Relaxed structures: Fm-3m AgCl(100) on F-43m ZnSe(100)

2 cells of AgCl(100) on 2 of ZnSe(100), with [010] along [001]; the film is strained by +2.6% and +2.6% in the plane and −2.3% along its normal. The learned potential PET-MAD placed the film on the substrate, for up to three pairs of terminations. DFT then relaxed up to 6 Å on each side of the interface, with the rest of the substrate held and the rest of the film rigid, and the same atoms of each slab alone.

The interface (16 Ag, 16 Cl, 14 Se and 14 Zn atoms), relaxed in r2SCAN+rVV10:
60
Lattice="3.9914 3.9914 0 -3.9914 3.9914 0 0 0 51.84" pbc="T T F"
Zn 1.99 2.002 6.584
Se -0.246 1.996 6.708
Se 0.238 5.988 6.703
Zn -0.005 3.993 8.171
Zn 3.988 3.991 8.17
Se -2 4.002 9.6
Se 1.991 3.98 9.599
Zn -1.996 1.996 11.011
Zn 1.996 1.996 11.011
Se 0 1.996 12.422
Se 0 5.987 12.422
Zn 0 0 13.833
Zn 0 3.991 13.833
Se -1.996 3.991 15.245
Se 1.996 3.991 15.245
Zn -1.996 1.996 16.656
Zn 1.996 1.996 16.656
Se 0 1.996 18.067
Se 0 5.987 18.067
Zn -3.987 3.991 19.479
Zn 0.005 3.991 19.466
Se -1.981 3.988 20.88
Se 1.991 3.989 20.881
Zn -1.989 1.993 22.295
Zn -1.987 5.984 22.294
Se 0.008 1.815 23.701
Se 0.007 6.159 23.704
Zn 0.008 3.986 24.565
Ag 0.015 1.466 26.329
Ag -0.001 6.476 26.338
Cl -1.696 3.97 26.415
Cl 1.712 3.982 26.415
Cl 0.013 1.817 28.995
Ag -1.773 3.965 29.045
Ag 1.794 3.977 29.045
Cl 0.005 6.117 28.996
Ag 0.004 1.93 31.685
Cl -1.992 3.926 31.685
Cl 2 3.926 31.685
Ag 0.004 5.921 31.685
Cl 0.004 1.93 34.373
Ag -1.992 3.926 34.373
Ag 2 3.926 34.373
Cl 0.004 5.921 34.373
Ag 0.004 1.93 37.062
Cl -1.992 3.926 37.062
Cl 2 3.926 37.062
Ag 0.004 5.921 37.062
Cl 0.004 1.93 39.75
Ag -1.992 3.926 39.75
Ag 2 3.926 39.75
Cl 0.004 5.921 39.75
Cl -1.978 3.943 42.404
Cl 2.014 3.943 42.404
Ag 0.02 1.944 42.523
Ag 0.02 5.936 42.523
Ag -1.973 3.951 45.056
Ag 2.018 3.951 45.056
Cl 0.017 1.959 45.246
Cl 0.017 5.95 45.246

The strained slab of Fm-3m AgCl(100) alone (16 Ag and 16 Cl atoms), relaxed in r2SCAN+rVV10:
32
Lattice="3.9914 3.9914 0 -3.9914 3.9914 0 0 0 33.6" pbc="T T F"
Cl -2.671 3.922 7.315
Cl 1.319 3.923 7.312
Ag -0.912 1.929 7.668
Ag -0.911 5.923 7.665
Ag -1.975 3.906 9.959
Ag 2.017 3.912 9.956
Cl 0.024 1.915 10.13
Cl 0.02 5.905 10.13
Ag -0.001 1.911 12.76
Cl -1.997 3.907 12.76
Cl 1.995 3.907 12.76
Ag -0.001 5.903 12.76
Cl -0.001 1.911 15.448
Ag -1.997 3.907 15.448
Ag 1.995 3.907 15.448
Cl -0.001 5.903 15.448
Ag -0.001 1.911 18.137
Cl -1.997 3.907 18.137
Cl 1.995 3.907 18.137
Ag -0.001 5.903 18.137
Cl -0.001 1.911 20.825
Ag -1.997 3.907 20.825
Ag 1.995 3.907 20.825
Cl -0.001 5.903 20.825
Cl -1.983 3.925 23.479
Cl 2.009 3.925 23.479
Ag 0.015 1.926 23.598
Ag 0.015 5.917 23.598
Ag -1.978 3.933 26.131
Ag 2.013 3.933 26.131
Cl 0.012 1.94 26.321
Cl 0.012 5.931 26.321

The interface (16 Ag, 16 Cl, 14 Se and 14 Zn atoms), relaxed in r2SCAN+rVV10:
60
Lattice="3.9914 3.9914 0 -3.9914 3.9914 0 0 0 56" pbc="T T F"
Se -0.01 1.993 7.315
Zn -0.003 0.492 9.041
Zn 0 3.499 9.037
Se -1.997 3.993 10.358
Se 1.991 3.994 10.361
Zn -1.974 5.989 11.788
Zn 1.976 5.99 11.79
Se 0 1.996 13.194
Se 0 5.987 13.194
Zn 0 0 14.606
Zn 0 3.991 14.606
Se -1.996 3.991 16.017
Se 1.996 3.991 16.017
Zn -1.996 1.996 17.428
Zn 1.996 1.996 17.428
Se 0 1.996 18.839
Se 0 5.987 18.839
Zn 0 0 20.25
Zn 0 3.991 20.25
Se 1.996 3.993 21.65
Se -1.995 3.995 21.667
Zn 1.997 2.019 23.068
Zn 1.997 5.969 23.065
Se -0.001 1.996 24.489
Se 0.002 5.988 24.489
Zn -3.528 3.991 25.818
Zn -0.462 3.99 25.816
Se -1.994 4.022 27.53
Ag -1.994 2.194 29.693
Ag -1.991 5.897 29.705
Cl 0.272 4.056 29.792
Cl 3.729 4.057 29.792
Cl -1.994 2.157 32.408
Ag 0.08 4.062 32.431
Ag 3.909 4.064 32.432
Cl -1.993 5.976 32.413
Cl 0.01 0.097 35.094
Ag -1.986 2.092 35.094
Ag 2.006 2.092 35.094
Cl 0.01 4.088 35.094
Ag 0.01 0.097 37.782
Cl -1.986 2.092 37.782
Cl 2.006 2.092 37.782
Ag 0.01 4.088 37.782
Cl 0.01 0.097 40.471
Ag -1.986 2.092 40.471
Ag 2.006 2.092 40.471
Cl 0.01 4.088 40.471
Ag 0.01 0.097 43.159
Cl -1.986 2.092 43.159
Cl 2.006 2.092 43.159
Ag 0.01 4.088 43.159
Cl 0.024 0.114 45.813
Cl 0.024 4.106 45.813
Ag -1.97 2.107 45.932
Ag 2.022 2.107 45.932
Ag 0.028 0.123 48.465
Ag 0.028 4.114 48.465
Cl -1.973 2.121 48.655
Cl 2.019 2.121 48.655
